Relaxed structures: Cu3Sn with Au on 6 of 30 Cu sites and In on 2 of 10 Sn sites

The cell and atoms relaxed within their starting symmetry. The learned potential PET-MAD chose the sites of any additives.

The crystal (Au6Cu24In2Sn8), relaxed in r2SCAN:
{"group": "Pm", "cell": {"a": 5.55, "b": 4.356, "c": 24.998, "beta": 96.13}, "sites": [["Au", "1a", 0.0362, 0, 0.5622], ["Au", "1a", 0.2416, 0, 0.9748], ["Au", "1a", 0.6017, 0, 0.7647], ["Au", "1b", 0.1378, 0.5, 0.8362], ["Au", "1b", 0.5752, 0.5, 0.6249], ["Au", "1b", 0.7782, 0.5, 0.0382], ["Cu", "1a", 0.0487, 0, 0.0721], ["Cu", "1a", 0.1003, 0, 0.7705], ["Cu", "1a", 0.1412, 0, 0.2623], ["Cu", "1a", 0.2293, 0, 0.4482], ["Cu", "1a", 0.3321, 0, 0.6534], ["Cu", "1a", 0.3505, 0, 0.1753], ["Cu", "1a", 0.4075, 0, 0.8615], ["Cu", "1a", 0.4417, 0, 0.3632], ["Cu", "1a", 0.5435, 0, 0.5601], ["Cu", "1a", 0.7535, 0, 0.9752], ["Cu", "1a", 0.8469, 0, 0.1745], ["Cu", "1a", 0.9309, 0, 0.3644], ["Cu", "1b", 0.0728, 0.5, 0.6248], ["Cu", "1b", 0.2665, 0.5, 0.0402], ["Cu", "1b", 0.3762, 0.5, 0.2365], ["Cu", "1b", 0.4686, 0.5, 0.4243], ["Cu", "1b", 0.5862, 0.5, 0.15], ["Cu", "1b", 0.6264, 0.5, 0.8298], ["Cu", "1b", 0.6741, 0.5, 0.3366], ["Cu", "1b", 0.7668, 0.5, 0.5282], ["Cu", "1b", 0.8513, 0.5, 0.7406], ["Cu", "1b", 0.8813, 0.5, 0.2355], ["Cu", "1b", 0.9666, 0.5, 0.4251], ["Cu", "1b", 0.9762, 0.5, 0.9461], ["In", "1a", 0.8493, 0, 0.6684], ["In", "1b", 0.4803, 0.5, 0.9327], ["Sn", "1a", 0.5406, 0, 0.08], ["Sn", "1a", 0.6453, 0, 0.2688], ["Sn", "1a", 0.7317, 0, 0.4594], ["Sn", "1a", 0.8928, 0, 0.8746], ["Sn", "1b", 0.0846, 0.5, 0.1417], ["Sn", "1b", 0.1706, 0.5, 0.3313], ["Sn", "1b", 0.2738, 0.5, 0.5194], ["Sn", "1b", 0.3214, 0.5, 0.7242]]}
